Relaxed structures: amorphous Hf80Al20 oxynitride with 25% N

A learned potential made each cell by melting and quenching, and DFT then relaxed it at 0 K.

A cell of the glass, with its volume free (Al8Hf30N16O48), relaxed in r2SCAN+rVV10:
102
Lattice="10.7514 0 0 0 10.7514 0 0 0 10.7514" pbc="T T T"
Hf 6.874 1.767 0.096
Al 4.414 6.362 0.124
O 1.091 6.325 0.178
Al 9.979 2.216 0.385
Hf 1.765 0.234 0.519
O 6.172 6.831 0.475
O 6.936 3.857 0.657
N 9.102 6.137 0.763
O 3.367 9.734 1.007
Hf 0.079 4.952 1.144
O 0.788 8.696 1.396
N 0.183 1.122 1.552
O 3.09 1.561 1.618
O 8.981 8.771 1.585
O 6.07 1.053 1.821
O 9.201 3.21 1.81
O 3.943 6.771 1.765
O 6.027 9.207 1.808
Hf 2.593 8.211 2.198
O 1.551 3.957 2.324
Al 7.606 4.057 2.268
Hf 4.449 0.065 2.407
O 8.772 0.631 2.709
Hf 8.863 7.037 2.705
Hf 10.499 10.038 2.691
O 7.203 5.751 2.752
Hf 5.763 7.356 2.834
Al 2.957 2.809 2.9
Al 9.952 1.905 3.036
O 1.849 10.125 3.071
O 4.318 3.828 3.247
O 10.525 5.687 3.209
Hf 7.289 10.201 3.175
O 4.145 8.832 3.474
O 3.758 1.251 3.945
O 7.174 3.515 3.893
Al 0.772 4.094 3.937
N 7.446 8.165 3.859
O 10.144 8.247 3.873
O 2.051 7.281 3.98
O 9.968 3.257 4.222
N 10.713 0.679 4.416
N 5.896 0.044 4.47
O 1.899 2.748 4.456
O 4.897 6.486 4.455
Hf 1.951 0.521 4.754
Hf 5.294 4.477 4.777
Hf 0.424 6.74 5.047
O 8.506 10.235 5.114
Hf 8.455 4.173 5.299
Hf 3.559 7.842 5.324
Al 8.977 8.495 5.282
Al 4.808 1.259 5.445
O 1.132 4.922 5.461
O 9.167 6.112 5.488
O 2.279 9.521 5.714
O 5.669 2.748 6.02
O 6.81 5.166 6.119
Hf 9.699 1.058 6.21
O 3.893 4.659 6.248
Hf 6.664 9.899 6.188
O 10.584 8.186 6.279
O 3.114 1.368 6.374
O 5.11 8.584 6.399
Hf 2.163 3.4 6.579
O 7.888 8.32 6.672
N 8.615 2.839 6.786
O 0.418 2.363 6.939
O 5.43 0.528 7.025
N 2.72 7.257 7.185
Hf 7.708 6.481 7.363
O 7.962 0.325 7.473
Hf 1.279 9.105 7.492
O 10.57 10.561 7.531
Hf 6.811 2.081 7.705
Hf 4.882 4.715 8.129
O 3.566 3.011 8.158
N 1.346 4.463 8.259
Hf 4.49 8.22 8.337
O 3.057 9.789 8.332
Hf 10.047 3.591 8.447
Hf 3.842 0.936 8.455
N 5.985 6.514 8.544
N 8.868 5.306 8.612
O 6.538 3.866 8.736
O 0.621 7.788 8.89
Hf 2.002 6.325 8.965
Hf 9.134 10.52 9.195
O 5.728 9.403 9.26
N 5.599 1.501 9.419
N 8.597 8.466 9.495
N 2.272 1.35 9.719
N 8.862 1.988 9.65
Hf 2.304 3.373 9.836
N 3.731 4.96 9.901
O 3.469 7.524 9.929
Hf 7.505 5.433 10.188
O 0.068 10.057 10.17
N 0.257 3.546 10.439
Hf 10.266 7.938 10.62
Hf 6.963 8.828 10.644
O 7.736 10.668 10.749

A cell of the glass, with its volume free (Al7Hf29N15O46), relaxed in r2SCAN+rVV10:
97
Lattice="10.6308 0 0 0 10.6308 0 0 0 10.6308" pbc="T T T"
Hf 2.438 1.888 0.191
Hf 7.884 2.994 0.203
Al 4.126 6.965 0.199
O 3.896 0.254 0.363
O 6.808 1.04 0.53
O 5.894 3.853 0.854
Al 10.119 5.623 0.979
Hf 7.344 6.802 1.07
N 0.735 9.121 1.087
Hf 2.739 9.288 1.103
O 0.691 1.321 1.225
N 8.484 4.783 1.243
O 9.358 7.18 1.424
N 6.715 8.658 1.614
O 8.821 2.318 1.835
N 3.8 7.658 1.842
O 8.975 10.283 1.757
Al 7.071 10.435 1.801
O 3.014 2.338 2.065
O 0.47 4.75 2.19
Hf 10.005 8.579 2.614
Hf 10.086 1.073 2.773
O 3.576 4.795 2.817
Hf 5.594 4.364 2.857
N 6.326 6.301 2.995
O 2.89 10.068 3.013
Hf 9.088 4.001 3.076
Hf 2.688 6.567 3.245
Hf 5.507 8.163 3.237
N 6.065 0.336 3.261
Hf 1.888 3.583 3.305
Hf 4.141 1.047 3.432
O 0.894 7.47 3.355
O 7.258 3.511 3.638
O 0.052 2.755 3.864
O 4.995 2.762 4.083
O 0.344 10.418 4.11
O 9.028 7.742 4.173
O 8.783 1.37 4.415
N 3.641 7.721 4.518
Hf 6.827 1.737 4.726
O 2.351 2.158 4.705
N 1.636 5.205 4.703
O 9.021 5.256 4.695
Hf 2.393 9.425 4.967
Hf 10.582 6.592 5.064
O 6.202 8.272 5.285
N 4.119 0.164 5.357
Hf 7.573 6.577 5.513
O 5.484 5.476 5.637
Hf 10.537 1.314 5.717
O 1.063 8.09 5.816
O 6.89 0.451 6.35
Hf 4.3 6.967 6.344
O 6.546 3.037 6.387
Hf 3.03 1.409 6.543
Hf 1.995 4.446 6.536
O 9.342 10.603 6.552
N 9.242 7.385 6.677
N 1.463 10.576 6.658
O 3.733 3.294 6.847
Al 5.263 4.139 6.797
Hf 5.548 9.707 6.818
O 3.572 8.819 6.866
O 1.09 2.53 7.001
Hf 10.398 9.008 7.102
O 9.098 2.415 7.154
N 7.646 5.423 7.3
N 3.015 5.923 7.456
N 0.368 5.082 7.615
Al 7.7 3.563 7.66
O 5.742 7.624 7.7
O 4.066 0.4 8.114
Hf 8.189 0.625 8.129
Hf 9.293 6.133 8.346
O 5.501 4.711 8.512
O 0.966 8.173 8.493
Hf 2.559 9.515 8.47
Hf 10.545 3.208 8.588
Al 6.469 6.316 8.682
O 6.476 10.231 8.668
O 6.93 2.294 8.905
O 9.413 9.758 8.923
Hf 1.898 6.389 9.099
O 8.761 4.082 9.188
O 7.925 6.883 9.642
O 1.592 0.289 9.665
Hf 5.38 1.005 9.73
O 9.383 1.621 9.738
N 3.139 8.136 9.85
O 4.148 2.665 9.888
O 1.386 3.236 9.856
Al 4.748 4.353 10.104
O 0.141 5.947 10.057
O 3.296 5.425 10.38
O 5.688 6.316 10.425
Hf 10.425 10.478 10.534

A cell of the glass, with its volume free (Al7Hf29N15O46), relaxed in r2SCAN+rVV10:
97
Lattice="10.7047 0 0 0 10.7047 0 0 0 10.7047" pbc="T T T"
O 2.685 8.253 0.01
N 5.17 9.183 0.054
O 2.259 3.061 0.194
Hf 7.876 2.915 0.261
N 9.925 2.636 0.362
O 1.314 0.371 0.612
Hf 3.826 4.295 0.582
Hf 4.419 7.413 0.772
N 1.558 5.81 0.875
Al 7.589 6.276 0.965
Hf 0.649 3.984 1.15
Hf 5.745 0.037 1.155
O 10.591 8.371 1.328
O 7.767 4.616 1.438
Hf 2.754 1.525 1.653
O 4.395 5.662 1.949
O 4.308 2.887 2.065
Hf 0.326 10.152 2.265
O 4.097 0.169 2.394
O 7.293 7.193 2.378
N 7.263 2.383 2.505
O 10.289 4.995 2.581
Hf 0.753 6.876 2.586
O 1.579 3.107 2.668
N 4.398 8.236 2.789
O 6.886 10.057 2.808
Hf 8.677 3.932 3.151
N 1.695 0.646 3.292
Al 5.533 2.645 3.273
Al 4.016 6.548 3.433
N 1.21 8.797 3.502
O 9.478 10.326 3.59
Hf 6.405 8.258 3.683
O 9.774 2.311 3.776
Hf 3.055 9.743 3.806
Hf 7.855 0.97 3.852
O 2.35 6.325 3.897
Al 0.851 2.142 3.963
O 10.089 7.074 4.043
O 5.785 1.154 4.256
O 5.351 6.38 4.568
O 5.042 3.5 4.767
O 8.108 4.812 4.777
O 8.123 7.932 5.03
Hf 10.062 8.936 4.993
O 3.299 8.336 5.458
O 3.678 0.144 5.562
O 7.721 1.966 5.637
O 1.463 2.412 5.618
O 0.676 5.277 5.615
Hf 9.456 5.951 5.677
O 5.918 9.069 5.67
Hf 2.023 6.867 5.994
Hf 5.533 1.897 6.112
Hf 5.015 5.098 6.076
O 0.813 10.199 6.165
O 0.155 7.625 6.367
Al 4.368 9.377 6.392
O 3.038 5.144 6.668
Hf 2.178 0.894 6.86
Hf 7.291 8.008 6.877
Hf 1.182 3.945 7.033
O 9.068 9.414 6.962
O 9.777 4.094 7.066
N 6.086 3.748 7.249
Hf 8.122 2.967 7.404
O 5.75 6.542 7.351
O 3.938 1.919 7.482
N 8.546 6.491 7.474
O 6.616 1.161 7.766
O 2.145 7.741 7.895
Hf 0.288 9.117 7.933
O 4.214 9.856 8.027
O 1.166 2.248 8.166
O 9.157 1.641 8.513
O 6.822 9.099 8.454
O 1.698 10.552 8.615
O 0.854 5.074 8.739
Hf 9.525 5.612 8.945
Hf 6.168 5.143 8.979
Hf 8.052 10.667 9.019
Hf 5.224 1.886 9.217
N 8.003 4.205 9.271
O 10.693 7.548 9.286
N 10.009 10.098 9.567
Hf 0.213 1.264 9.723
Hf 1.899 6.622 9.673
Hf 3.353 9.932 9.764
O 3.78 5.868 9.893
Al 6.603 8.366 10.022
N 5.409 3.647 10.182
N 6.919 1.103 10.42
N 6.249 6.66 10.468
N 4.068 0.935 10.589
Al 9.638 8.382 10.551
O 9.011 6.603 10.685
O 8.005 9.138 10.695

A cell of the glass, with its volume free (Al8Hf30N16O48), relaxed in r2SCAN+rVV10:
102
Lattice="10.7214 0 0 0 10.7214 0 0 0 10.7214" pbc="T T T"
Hf 8.341 0.894 0.103
Hf 8.944 4.349 0.061
Hf 8.321 8.337 0.208
O 10.425 8.111 0.298
Hf 0.573 10.037 0.291
O 9.722 2.458 0.429
Hf 4.719 1.585 0.491
O 4.104 5.445 0.502
Hf 1.276 2.519 0.585
Hf 4.545 9.085 0.641
O 6.316 7.955 0.766
O 7.094 4.408 1.042
O 2.437 9.292 1.021
N 6.673 1.543 1.1
O 3.293 2.827 1.282
O 9.198 10.177 1.311
N 1.907 6.491 1.615
O 9.857 5.002 1.678
O 0.97 0.773 1.8
O 4.573 0.104 1.925
Hf 10.619 6.878 1.925
Hf 3.069 4.761 2.171
O 8.592 7.767 2.159
O 1.198 3.547 2.402
O 4.386 8.15 2.452
Hf 6.322 7.358 2.745
N 5.108 5.412 2.912
Hf 6.3 0.551 2.962
Hf 2.457 8.362 3.007
O 0.317 8.541 3.023
Hf 6.771 4.166 3.086
Al 10.43 4.113 3.195
N 6.89 9.307 3.394
Hf 9.107 9.516 3.426
O 5.776 2.443 3.629
O 7.645 5.94 3.552
O 8.245 0.72 3.706
Hf 1.457 0.921 3.725
O 8.85 3.431 3.732
O 10.531 5.769 3.956
O 3.021 4.484 4.181
O 2.703 6.965 4.373
N 2.387 9.914 4.512
N 10.54 0.082 4.649
O 0.446 2.742 4.617
O 5.619 7.419 4.829
O 3.009 1.783 4.884
O 5.54 0.266 4.967
Hf 9.329 1.806 5.019
Hf 4.583 5.613 4.953
Hf 8.904 6.194 5.028
O 6.24 4.451 5.158
N 8.665 8.273 5.196
Hf 6.505 9.077 5.41
Hf 2.093 3.483 5.633
Hf 5.637 2.571 5.661
Hf 3.725 0.095 5.891
Al 0.798 9.792 5.915
Al 2.064 6.78 5.976
O 7.587 2.307 6.122
O 4.145 3.947 6.385
O 1.295 5.245 6.392
O 1.089 8.101 6.541
O 3.701 6.677 6.649
N 8.605 5.092 6.715
Al 8.662 8.711 6.988
O 1.932 0.068 7.121
O 7.691 10.254 7.071
N 10.068 1.782 7.205
O 6.972 7.788 7.207
O 10.177 9.716 7.233
N 4.767 1.588 7.334
N 4.753 9.566 7.26
N 2.034 2.899 7.636
Hf 8.585 3.241 7.71
Al 9.166 0.355 8.004
Hf 4.89 7.528 7.953
Al 1.039 1.445 8.072
Al 3.834 3.27 8.089
Al 0.322 8.112 8.226
Hf 6.029 0.252 8.337
Hf 7.859 6.177 8.321
O 9.298 7.711 8.307
Hf 1.162 4.641 8.429
O 7.811 1.463 8.808
O 3.202 5.003 8.802
N 5.915 6.11 8.902
O 1.084 6.625 8.872
Hf 2.973 10.106 8.899
O 9.982 4.159 8.963
O 7.504 4.117 9.199
O 1.264 9.154 9.262
O 9.914 0.076 9.614
O 4.84 3.008 9.618
N 3.766 8.113 9.617
N 1.765 1.001 9.83
O 7.418 9.869 9.921
N 4.693 10.72 9.925
Hf 5.693 4.712 10.257
O 8.487 6.351 10.316
Hf 2.614 6.456 10.28
O 1.384 4.322 10.474

A cell of the glass, with its volume free (Al7Hf29N15O46), relaxed in r2SCAN+rVV10:
97
Lattice="10.5882 0 0 0 10.5882 0 0 0 10.5882" pbc="T T T"
O 3.077 1.829 0.141
O 0.636 6.664 0.099
O 7.832 5.201 0.352
O 8.854 7.418 0.438
O 7.881 10.224 0.499
O 0.321 9.68 0.637
O 6.074 1.932 0.776
Hf 7.456 3.401 1.136
Hf 4.457 0.91 1.312
O 5.415 4.533 1.284
Hf 6.238 6.328 1.323
Hf 0.587 0.923 1.649
O 1.784 3.84 1.563
Hf 10.377 7.724 1.692
Hf 3.379 8.609 1.785
O 4.262 6.735 1.96
N 9.303 2.84 2.112
N 2.466 0.124 2.182
Al 8.195 10.058 2.214
Hf 3.626 4.529 2.375
O 4.994 9.74 2.388
O 1.674 7.946 2.57
O 3.953 2.487 2.739
O 9.679 0.355 2.886
Hf 0.227 4.135 2.963
N 10.088 6.111 2.994
N 8.974 8.615 3.05
O 6.951 3.306 3.138
O 7.068 6.067 3.159
O 7.097 0.335 3.316
O 0.992 2.071 3.572
Hf 8.323 2.009 3.777
Hf 2.88 1.212 3.923
N 1.962 4.978 3.926
O 4.563 4.826 4.102
Hf 8.564 6.94 4.245
Al 5.666 9.938 4.174
Hf 1.345 7.059 4.364
Al 9.792 9.667 4.491
O 9.733 3.391 4.75
Hf 6.463 4.539 4.689
O 6.068 8.272 4.652
O 3.835 10.148 4.713
Al 3.258 5.276 5.217
O 9.357 0.709 5.322
Al 0.118 1.908 5.341
N 0.733 8.935 5.32
N 3.069 7.127 5.426
O 1.623 0.914 5.598
O 6.796 2.791 5.594
O 10.339 6.504 5.586
O 3.979 2.094 5.653
N 7.989 5.488 5.74
O 6.288 0.175 5.769
O 8.733 8.708 5.762
Hf 4.953 7.587 6.124
Al 5.596 1.717 6.326
O 5.336 5.429 6.398
Hf 2.445 9.667 6.413
Hf 9.917 4.715 6.498
O 2.864 4.414 6.678
Hf 2.359 2.387 6.929
Hf 7.947 10.3 6.91
N 0.311 2.832 7.01
Hf 10.339 7.994 7.125
O 4.267 9.164 7.2
Hf 7.146 5.693 7.648
O 6.231 7.478 7.698
O 8.079 1.466 7.843
O 0.434 6.101 8.049
N 2.358 0.567 8.068
O 5.315 1.673 8.099
N 1.495 8.584 8.051
N 8.812 4.434 8.171
Hf 4.162 4.831 8.256
O 3.872 6.828 8.335
O 8.663 7.09 8.414
N 9.624 9.691 8.365
N 6.812 9.767 8.532
O 3.224 2.979 8.661
Hf 9.542 2.6 8.752
O 5.977 4.603 8.856
Al 3.779 1.202 9.098
Hf 5.003 8.677 9.079
Hf 2.032 6.953 9.236
Hf 0.83 10.166 9.247
Hf 6.694 1.007 9.549
Hf 8.153 8.764 9.685
Hf 9.54 5.758 9.79
O 2.828 5.104 9.873
O 10.558 4.012 10.008
N 4.771 10.541 10.08
O 0.475 1.539 10.152
O 8.173 2.344 10.172
Hf 1.841 3.367 10.232
O 3.109 8.334 10.417
O 6.228 7.755 10.457

A cell of the glass, with its volume free (Al7Hf31N17O47), relaxed in r2SCAN+rVV10:
102
Lattice="10.9799 0 0 0 10.9799 0 0 0 10.9799" pbc="T T T"
Hf 7.282 5.621 0.039
N 3.845 10.247 0
O 8.911 2.011 0.085
N 5.81 1.333 0.326
Al 2.067 10.509 0.304
Al 4.872 8.343 0.448
O 0.843 3.405 0.456
O 5.678 6.692 0.619
Hf 8.415 9.261 0.745
N 10.114 10.718 0.76
O 1.827 5.83 0.891
Hf 10.735 1.853 1.051
Hf 7.356 2.459 1.245
Hf 5.031 0.029 1.841
N 7.232 4.563 1.873
O 3.992 5.152 1.862
O 1.681 9.906 1.908
N 4.332 8.812 2.152
O 9.358 2.869 2.331
O 6.986 9.843 2.291
O 10.077 5.7 2.41
O 9.575 8.538 2.355
Al 2.371 5.371 2.606
O 3.743 1.377 2.703
Hf 10.755 10.271 2.7
Al 8.87 4.539 2.802
N 0.606 1.36 2.946
O 6.506 1.429 2.865
Hf 5.538 5.121 3.121
O 1.582 6.876 3.198
Al 2.233 2.127 3.341
Hf 2.424 8.64 3.32
O 9.196 0.396 3.449
O 1.883 3.858 3.35
Hf 5.774 8.614 3.586
Hf 10.473 7.227 3.654
N 6.178 6.695 4.107
Hf 10.062 2.136 4.217
O 3.597 5.449 4.309
N 0.552 9.104 4.329
N 5.285 10.567 4.284
Hf 7.462 10.972 4.281
O 5.748 3.608 4.413
Hf 5.023 1.689 4.481
O 8.74 3.922 4.466
O 3.836 8.3 4.692
O 7.621 9.11 4.891
O 3.057 2.215 5.022
O 9.198 6.756 5.012
O 0.307 3.121 5.407
N 7.154 1.601 5.582
Hf 2.197 4.177 5.554
O 10.317 0.757 5.802
Hf 4.451 6.574 5.797
Hf 7.383 3.781 5.909
Hf 7.506 7.268 5.932
O 2.499 10.544 5.854
O 1.032 5.723 5.995
Hf 4.335 9.737 6.139
Hf 0.498 10.145 6.272
O 5.672 8.245 6.37
O 4.814 0.854 6.47
N 6.33 5.541 6.484
N 3.57 5.156 7.01
Hf 2.857 1.307 7.179
Al 6.311 1.476 7.188
Hf 10.928 2.283 7.289
O 8.799 3.401 7.32
N 2.799 7.913 7.287
N 1.892 3.05 7.444
O 5.87 3.155 7.629
Al 5.214 4.807 7.733
Hf 1.776 6.189 7.748
O 8.196 7.148 7.78
O 10.491 9.245 7.786
N 1.069 0.5 7.868
O 4.42 9.955 8.209
O 9.662 1.317 8.705
O 6.698 1.03 8.786
N 3.74 1.611 9.012
Hf 9.524 7.779 8.977
Hf 2.916 8.882 9.041
O 10.934 3.483 9.116
N 0.274 6.723 9.144
Hf 8.899 3.133 9.345
O 2.185 4.952 9.497
O 5.252 5.018 9.5
Hf 10.638 10.717 9.457
Hf 2.066 2.804 9.702
Hf 5.219 2.752 9.812
O 8.955 9.578 9.765
Hf 5.437 10.785 9.786
O 1.284 9.495 10.04
O 3.72 7.528 10.242
O 7.095 3.587 10.371
O 9.218 4.924 10.414
Hf 0.318 5.26 10.574
O 1.257 1.035 10.713
O 6.344 9.306 10.838
O 3.667 3.444 10.882
Hf 3.68 5.534 10.882
O 8.448 7.35 10.901
